Relaxed structures from a DFT study of one Fe atom on free-standing pristine monolayer InSe

They can include metastable forms and reference structures, such as a clean host or a free molecule. Learned potentials proposed many of the starting structures, and made any amorphous part.

A slab (FeIn32Se32), relaxed in r2SCAN+rVV10:
65
Lattice="16.0297 0 0 -8.0149 13.8821 0 0 0 19" pbc="T T F"
Se 14.025 1.437 6.384
Se 3.907 11.539 6.551
Se 8.113 11.539 6.551
Se 2.023 1.159 6.739
Se 6.01 1.185 6.729
Se 9.996 1.159 6.739
Se 0.024 4.707 6.713
Se 11.995 4.707 6.713
Se -2.005 8.138 6.728
Se 4.019 4.665 6.76
Se 8 4.665 6.76
Se 2.035 8.148 6.829
Se 9.985 8.147 6.829
Se -4.017 11.592 6.801
Se 0.007 11.592 6.801
Se 6.009 8.169 6.889
In 6.01 12.914 7.446
In -0.026 2.354 7.902
In 12.046 2.354 7.902
In 4.016 2.341 8.017
In 8.004 2.341 8.017
In -2.005 5.823 7.991
In 2.016 5.812 8.046
In 10.004 5.812 8.047
In -6.07 12.728 8.023
In 2.06 12.728 8.023
In -2.005 12.77 8.033
In 6.009 5.806 8.071
In -3.993 9.266 8.052
In -0.017 9.266 8.052
In 4.009 9.389 8.102
In 8.011 9.389 8.102
In 6.009 12.104 10.091
In -0.003 2.226 10.698
In 12.022 2.226 10.698
In 4.026 2.325 10.804
In 7.994 2.325 10.805
In 1.988 5.744 10.825
In 10.031 5.744 10.826
In -2.005 5.761 10.779
In -3.987 9.229 10.834
In -0.024 9.229 10.833
In -6.059 12.702 10.845
In -2.005 12.744 10.805
In 2.048 12.702 10.844
In 6.01 5.787 10.852
In 3.995 9.332 10.923
In 8.023 9.332 10.923
Se 14.025 0.841 11.757
Se 1.997 1.168 12.043
Se 10.022 1.168 12.043
Se -0.036 4.524 12.027
Se 12.055 4.525 12.027
Se 6.01 1.165 12.103
Se 4.003 4.62 12.115
Se 8.016 4.62 12.115
Se -2.006 8.046 12.117
Se 1.975 8.055 12.098
Se 6.009 8.115 12.12
Se 10.043 8.055 12.098
Se -3.998 11.569 12.063
Se -0.013 11.569 12.063
Se 3.783 11.506 12.453
Se 8.236 11.507 12.452
Fe 6.009 12.455 12.616

A slab (FeIn32Se32, net moment 2 μB), relaxed in r2SCAN+rVV10:
65
Lattice="16.0297 0 0 -8.0149 13.8821 0 0 0 19" pbc="T T F"
Se 2.08 1.116 6.356
Se 13.949 1.116 6.356
Se 4.019 4.644 6.45
Se -0.001 4.716 6.362
Se 6.025 1.149 6.465
Se 10.004 1.15 6.468
Se 8.014 4.634 6.466
Se 12.011 4.643 6.452
Se -2.008 8.108 6.484
Se 2.005 8.108 6.483
Se 6.013 8.108 6.473
Se 10.014 8.107 6.474
Se -4.005 11.563 6.489
Se -0.002 11.566 6.458
Se 4.001 11.563 6.489
Se 8.013 11.573 6.482
In -0.001 2.314 7.35
In 4.022 2.328 7.706
In 8.013 2.324 7.746
In 12.009 2.326 7.708
In -2.013 5.785 7.732
In 2.012 5.785 7.73
In 6.018 5.795 7.745
In 10.01 5.794 7.745
In -6.009 12.732 7.739
In -1.992 12.721 7.747
In 1.988 12.721 7.747
In 6.005 12.732 7.738
In 4.013 9.25 7.763
In -4.015 9.25 7.763
In -0.001 9.266 7.75
In 8.013 9.255 7.756
In -0.001 2.302 10.125
In 4.036 2.347 10.508
In 8.012 2.32 10.534
In 11.991 2.343 10.509
In -2.032 5.768 10.539
In 2.03 5.766 10.537
In 6.03 5.801 10.538
In 9.998 5.799 10.538
In 8.013 9.242 10.548
In -0.002 9.256 10.536
In -6.019 12.711 10.546
In -1.997 12.723 10.534
In 1.993 12.722 10.535
In 6.013 12.711 10.545
In -4.011 9.249 10.551
In 4.007 9.247 10.55
Se 2.033 1.178 11.84
Se 6.005 1.159 11.801
Se 10.019 1.159 11.801
Se 13.988 1.173 11.848
Se 0 4.561 11.81
Se 4.029 4.631 11.817
Se 8.014 4.626 11.82
Se 11.999 4.629 11.816
Se -2 8.081 11.809
Se 1.996 8.079 11.808
Se 6.01 8.102 11.833
Se 10.016 8.101 11.832
Se -4.008 11.573 11.812
Se -0.003 11.564 11.823
Se 4.004 11.571 11.812
Se 8.012 11.569 11.823
Fe -0.003 2.263 12.644

A slab (FeIn32Se32, net moment 2 μB), relaxed in r2SCAN+rVV10:
65
Lattice="16.0297 0 0 -8.0149 13.8821 0 0 0 19" pbc="T T F"
Se 2.022 1.183 6.7
Se 6.06 1.167 6.697
Se 10.046 1.169 6.705
Se 14.07 1.165 6.707
Se 8.05 4.641 6.696
Se 12.056 4.649 6.703
Se 0.024 4.658 6.707
Se 4.033 4.66 6.698
Se -1.975 8.125 6.697
Se 2.031 8.118 6.706
Se 6.025 8.112 6.697
Se 10.064 8.103 6.695
Se -3.966 11.58 6.671
Se 0.022 11.583 6.699
Se 4.023 11.585 6.711
Se 8.03 11.592 6.701
In 4.048 2.334 7.938
In 8.047 9.261 7.938
In -5.968 12.734 7.925
In 0.026 2.348 7.963
In 8.052 2.336 7.984
In 12.058 2.328 7.96
In -1.983 5.82 7.976
In 2.033 5.81 7.983
In 6.049 5.798 7.972
In 10.048 5.793 7.982
In -3.975 9.277 7.969
In 0.028 9.274 7.983
In 4.031 9.269 7.985
In -1.977 12.738 7.971
In 2.013 12.742 7.98
In 6.024 12.737 7.967
In 4.119 2.337 10.736
In 0.019 2.444 10.75
In 8.082 9.201 10.734
In -5.966 12.735 10.726
In 8.068 2.331 10.777
In 12.058 2.328 10.767
In -2.004 5.846 10.764
In 2.038 5.813 10.773
In 6.047 5.799 10.76
In 10.059 5.78 10.775
In -3.985 9.285 10.76
In 0.027 9.274 10.775
In 4.031 9.264 10.774
In -1.989 12.741 10.762
In 1.98 12.746 10.767
In 5.939 12.699 10.754
Se 4.046 4.638 12.029
Se 8.046 4.644 12.047
Se 6.053 8.112 12.027
Se 6.067 1.162 12.056
Se 10.071 1.17 12.057
Se 12.067 4.628 12.055
Se -0.004 4.715 12.058
Se -1.994 8.147 12.054
Se 2.034 8.116 12.056
Se 10.072 8.097 12.054
Se -4.015 11.606 12.054
Se -0.008 11.587 12.056
Se 3.961 11.581 12.061
Se 14.135 1.133 12.157
Se 2.038 1.45 12.23
Se 7.813 11.446 12.228
Fe -7.712 13.745 12.329

A slab (FeIn32Se32), relaxed in r2SCAN+rVV10:
65
Lattice="16.0297 0 0 -8.0149 13.8821 0 0 0 19" pbc="T T F"
Se 1.996 1.154 6.695
Se 6.005 1.159 6.74
Se 10.022 1.159 6.738
Se 14.031 1.154 6.698
Se 4.005 4.623 6.738
Se 8.013 4.628 6.712
Se 12.021 4.623 6.74
Se -0.001 4.654 6.684
Se -2.007 8.097 6.717
Se 2.004 8.096 6.716
Se 6.013 8.102 6.737
Se 10.013 8.102 6.735
Se -3.983 11.553 6.683
Se -0.001 11.571 6.713
Se 3.98 11.554 6.684
Se 8.014 11.576 6.695
In 0 2.341 7.962
In 3.98 2.301 7.991
In 8.013 2.322 8.002
In 12.045 2.299 7.991
In -1.995 5.787 7.998
In 1.992 5.787 7.997
In 6.017 5.782 8.001
In 10.008 5.783 8.001
In -4.002 9.261 7.997
In -0.002 9.257 7.989
In 3.997 9.261 7.997
In 8.013 9.284 7.989
In -5.986 12.711 7.958
In -2.005 12.714 7.998
In 2.003 12.715 7.998
In 5.985 12.71 7.959
In -6.05 12.746 10.746
In 6.046 12.745 10.747
In -0.001 2.274 10.75
In 3.987 2.303 10.785
In 8.015 2.323 10.786
In 12.039 2.304 10.784
In -1.995 5.777 10.784
In 1.992 5.775 10.784
In 6.014 5.781 10.785
In 10.01 5.782 10.784
In -4.012 9.268 10.784
In 0 9.256 10.775
In 4.01 9.268 10.783
In 8.014 9.275 10.783
In -2.017 12.72 10.785
In 2.014 12.722 10.785
Se 6.008 1.159 12.049
Se -0.002 4.592 12.044
Se 12.019 4.626 12.05
Se -2.005 8.1 12.049
Se 2.003 8.098 12.049
Se -4.043 11.589 12.041
Se 4.038 11.588 12.041
Se 10.019 1.159 12.051
Se 4.007 4.625 12.052
Se 8.013 4.629 12.072
Se 6.013 8.099 12.051
Se 10.014 8.099 12.052
Se -0.002 11.569 12.052
Fe 8.014 13.877 12.064
Se 2.092 1.214 12.317
Se 13.935 1.214 12.315
Se 8.014 11.459 12.318

A slab (FeIn32Se32), relaxed in r2SCAN+rVV10:
65
Lattice="16.0297 0 0 -8.0149 13.8821 0 0 0 19" pbc="T T F"
Se 2.091 1.2 6.669
Se 13.951 1.199 6.672
Se 8.019 11.471 6.671
Se 6.028 1.157 6.93
Se 10.013 1.158 6.929
Se 4.022 4.632 6.93
Se 8.02 4.624 6.912
Se 12.018 4.631 6.929
Se -1.993 8.098 6.929
Se 2.003 8.098 6.928
Se 6.014 8.083 6.929
Se 10.026 8.083 6.93
Se 0.005 11.559 6.928
Se 0.005 4.514 7.064
Se -4.098 11.621 7.068
Se 4.108 11.62 7.067
In 0.007 2.017 8.112
In 3.969 2.285 8.146
In 12.07 2.285 8.147
In 8.02 9.301 8.148
In -6.261 12.87 8.115
In 6.27 12.868 8.114
In 8.021 2.323 8.205
In -2.005 5.774 8.197
In 2.015 5.774 8.197
In 6.027 5.775 8.204
In 10.013 5.775 8.204
In -4.012 9.249 8.199
In 4.022 9.249 8.198
In 0.005 9.252 8.212
In -2.001 12.731 8.199
In 2.011 12.731 8.199
Fe -8.004 13.878 10.03
In 3.984 2.293 10.95
In 8.02 2.329 10.988
In 12.055 2.293 10.95
In -2.04 5.815 10.973
In 2.05 5.816 10.973
In 6.033 5.771 10.988
In 10.007 5.771 10.988
In -3.993 9.198 10.975
In 4.004 9.197 10.974
In 0.006 9.251 11.005
In 8.02 9.282 10.951
In -1.948 12.74 10.975
In 1.958 12.741 10.974
In 0.006 2.392 11.063
In -5.933 12.678 11.07
In 5.948 12.68 11.065
Se 6.004 1.168 12.245
Se 10.036 1.168 12.247
Se 4.019 4.606 12.244
Se 12.021 4.606 12.244
Se 0.005 4.681 12.24
Se 6.035 8.097 12.247
Se 10.005 8.097 12.246
Se -3.95 11.534 12.245
Se 3.963 11.536 12.239
Se 2.027 1.164 12.33
Se 14.013 1.164 12.327
Se 8.02 4.624 12.293
Se -1.995 8.095 12.299
Se 2.006 8.096 12.299
Se 8.02 11.541 12.331
Se 0.006 11.561 12.3

A slab (FeIn32Se32), relaxed in r2SCAN+rVV10:
65
Lattice="16.0297 0 0 -8.0149 13.8821 0 0 0 19" pbc="T T F"
Se 14.036 1.144 6.441
Se 6.012 1.163 6.833
Se -0.002 4.632 6.834
Se 4.01 4.634 6.819
Se 8.009 4.632 6.818
Se -2.009 8.101 6.826
Se 2 8.097 6.844
Se 6.008 8.094 6.821
Se 10.017 8.093 6.838
Se -4.017 11.577 6.831
Se -0.002 11.576 6.829
Se 3.997 11.559 6.828
Se 8.005 11.561 6.847
Se 1.991 1.177 6.866
Se 10.038 1.174 6.869
Se 12.021 4.611 6.856
In 12.173 2.24 8.02
In -0.13 2.274 7.999
In 5.991 12.824 7.976
In 4.014 2.331 8.11
In 8.015 2.329 8.109
In -2.007 5.787 8.111
In 2.009 5.775 8.108
In 6.01 5.784 8.105
In 10.01 5.773 8.108
In 4.014 9.249 8.109
In 8.006 9.241 8.109
In -4.009 9.26 8.106
In -0.01 9.262 8.105
In -6.02 12.732 8.111
In -2.008 12.73 8.106
In 2.002 12.73 8.112
Fe 14.058 1.104 9.5
In 4.013 2.331 10.89
In 8.015 2.329 10.89
In -2.007 5.788 10.889
In 2.009 5.776 10.89
In 6.01 5.784 10.895
In 10.01 5.773 10.89
In 4.014 9.249 10.89
In 8.005 9.241 10.889
In -4.009 9.26 10.893
In -0.01 9.262 10.892
In -6.02 12.732 10.887
In -2.008 12.73 10.893
In 2.003 12.73 10.889
In 12.174 2.241 10.98
In -0.131 2.276 11
In 5.992 12.824 11.024
Se 1.99 1.178 12.132
Se 10.038 1.175 12.13
Se 12.021 4.612 12.144
Se 6.012 1.163 12.166
Se -0.001 4.633 12.165
Se 4.01 4.634 12.18
Se 8.009 4.632 12.18
Se -2.009 8.102 12.173
Se 2 8.098 12.155
Se 6.008 8.094 12.177
Se 10.017 8.094 12.161
Se -4.017 11.577 12.168
Se -0.002 11.576 12.17
Se 3.997 11.559 12.171
Se 8.006 11.561 12.152
Se 14.036 1.144 12.559
